Relaxed structures: Fddd Ag2SO4(011) on F-43m GaAs(110)

1 cell of Ag2SO4(011) on 2 of GaAs(110), with [100] along [001]; the film is strained by −1.3% and −2.2% in the plane and +3.3% along its normal. The learned potential PET-MAD placed the film on the substrate, for up to three pairs of terminations. DFT then relaxed up to 6 Å on each side of the interface, with the rest of the substrate held and the rest of the film rigid, and the same atoms of each slab alone.

The interface (20 Ag, 24 As, 24 Ga, 40 O and 10 S atoms), relaxed in r2SCAN+rVV10:
118
Lattice="0 5.6497 0 -7.9899 0 0 0 0 56" pbc="T T F"
As -4.003 1.229 6.5
As -0.008 1.229 6.5
Ga -6 2.421 7.169
Ga -2.005 2.421 7.169
Ga -3.996 0.015 8.653
Ga -0.001 0.015 8.653
As -5.995 4.246 8.753
As -2 4.246 8.753
As -3.996 1.387 10.719
As -0.001 1.387 10.719
Ga -5.992 2.811 10.751
Ga -1.998 2.811 10.751
Ga -3.995 0 12.733
Ga 0 0 12.733
As -5.992 4.237 12.733
As -1.998 4.237 12.733
As -3.995 1.412 14.73
As 0 1.412 14.73
Ga -5.992 2.825 14.73
Ga -1.998 2.825 14.73
Ga -3.995 0 16.728
Ga 0 0 16.728
As -5.992 4.237 16.728
As -1.998 4.237 16.728
As -3.995 1.412 18.725
As 0 1.412 18.725
Ga -5.992 2.825 18.725
Ga -1.998 2.825 18.725
Ga -3.995 0 20.723
Ga 0 0 20.723
As -5.992 4.237 20.723
As -1.998 4.237 20.723
As -3.995 1.412 22.72
As 0 1.412 22.72
Ga -5.992 2.825 22.72
Ga -1.998 2.825 22.72
Ga -4.002 0.007 24.724
Ga -0.007 0.018 24.744
As -6 4.248 24.704
As -2.003 4.248 24.699
As -4.006 1.419 26.73
Ga -5.991 2.856 26.708
Ga -2.025 2.866 26.708
As -0.014 1.46 26.759
Ga -4.022 5.541 28.64
Ga -0.019 5.478 28.584
As -6.006 4.17 28.741
As -2.028 4.18 28.742
O -4.115 1.117 30.18
Ag -6.421 2.445 30.442
Ag -1.424 2.474 30.393
O -7.944 0.597 30.606
S -3.971 0.8 31.661
O -1.098 4.556 31.949
O -3.944 5.012 31.86
S -7.954 5.471 31.939
O -6.673 4.752 32.046
O -2.71 1.459 32.113
O -5.108 1.443 32.357
O -0.062 0.835 33.017
Ag -6.801 2.85 33.373
Ag -2.768 3.714 33.392
Ag -5.821 5.564 34.342
Ag -2.065 1.05 34.355
O -0.703 3.167 34.738
O -4.681 3.487 34.733
O -6.023 1.798 35.826
O -1.985 4.897 35.82
S -4.798 2.627 35.947
S -0.785 4.034 35.943
O -3.595 1.768 36.068
O -7.548 4.862 36.065
O -0.915 3.192 37.16
O -4.893 3.478 37.161
Ag -7.624 1.166 37.478
Ag -3.615 5.48 37.477
Ag -2.807 2.666 38.497
Ag -6.809 4.009 38.496
O -5.534 0.361 38.812
O -1.525 0.642 38.813
O -6.833 2.072 39.904
O -2.882 4.622 39.91
S -5.634 1.209 40.027
S -1.656 5.452 40.032
O -4.407 2.037 40.149
O -0.454 4.593 40.153
O -5.764 0.367 41.245
O -1.752 0.653 41.246
Ag -0.474 2.655 41.562
Ag -4.483 3.991 41.562
Ag -3.667 1.184 42.581
Ag -7.655 5.491 42.582
O -2.393 3.186 42.897
O -6.373 3.467 42.898
O -7.731 1.798 43.995
O -3.692 4.897 43.989
S -6.505 2.627 44.117
S -2.492 4.034 44.112
O -5.302 1.768 44.237
O -1.266 4.862 44.234
O -2.615 3.191 45.331
O -6.607 3.478 45.332
Ag -1.258 1.198 45.713
Ag -5.24 5.45 45.711
Ag -4.505 2.551 46.657
Ag -0.505 4.121 46.661
O -7.111 0.459 47.033
O -3.12 0.572 47.033
O -0.47 2.157 48.104
O -4.46 4.52 48.104
S -7.28 1.272 48.278
S -3.284 5.408 48.28
O -6.059 2.118 48.446
O -2.06 4.567 48.45
Ag -2.67 2.577 49.121
Ag -6.663 4.107 49.119
O -7.476 0.417 49.458
O -3.483 0.615 49.458

The strained slab of Fddd Ag2SO4(011) alone (20 Ag, 40 O and 10 S atoms), relaxed in r2SCAN+rVV10:
70
Lattice="0 5.6497 0 -7.9899 0 0 0 0 32" pbc="T T F"
O -3.82 0.455 6.577
O -7.816 0.623 6.582
Ag -0.666 2.589 6.898
Ag -4.66 4.138 6.894
O -5.239 2.141 7.607
O -1.247 4.587 7.608
S -4.021 1.29 7.772
S -0.027 5.435 7.774
O -2.835 2.161 7.976
O -6.831 4.561 7.971
O -4.203 0.453 9.001
O -0.205 0.618 9.007
Ag -6.803 2.59 9.368
Ag -2.807 4.137 9.373
Ag -2.066 1.234 10.337
Ag -6.049 5.507 10.338
O -0.704 3.218 10.697
O -4.697 3.501 10.698
O -6.042 1.829 11.799
O -2.003 4.929 11.793
S -4.816 2.659 11.921
S -0.803 4.066 11.916
O -3.613 1.799 12.042
O -7.566 4.893 12.038
O -0.933 3.224 13.134
O -4.912 3.51 13.134
Ag -7.642 1.198 13.451
Ag -3.634 5.511 13.451
Ag -2.825 2.698 14.471
Ag -6.827 4.041 14.47
O -5.552 0.393 14.786
O -1.543 0.674 14.787
O -6.852 2.104 15.878
O -2.9 4.654 15.884
S -5.652 1.241 16.001
S -1.675 5.484 16.006
O -4.425 2.069 16.123
O -0.472 4.624 16.126
O -5.782 0.399 17.218
O -1.771 0.685 17.219
Ag -0.492 2.686 17.535
Ag -4.501 4.022 17.536
Ag -3.686 1.216 18.554
Ag -7.674 5.523 18.555
O -2.411 3.218 18.871
O -6.392 3.499 18.872
O -7.749 1.829 19.969
O -3.711 4.929 19.963
S -6.523 2.659 20.09
S -2.511 4.066 20.086
O -5.321 1.799 20.211
O -1.284 4.893 20.207
O -2.633 3.222 21.305
O -6.625 3.509 21.306
Ag -1.276 1.23 21.687
Ag -5.259 5.481 21.685
Ag -4.524 2.583 22.63
Ag -0.523 4.152 22.635
O -7.129 0.49 23.006
O -3.138 0.603 23.006
O -0.488 2.188 24.078
O -4.479 4.551 24.077
S -7.298 1.304 24.252
S -3.302 5.44 24.254
O -6.077 2.149 24.42
O -2.078 4.598 24.424
Ag -2.689 2.609 25.095
Ag -6.681 4.138 25.093
O -7.495 0.449 25.431
O -3.501 0.646 25.432
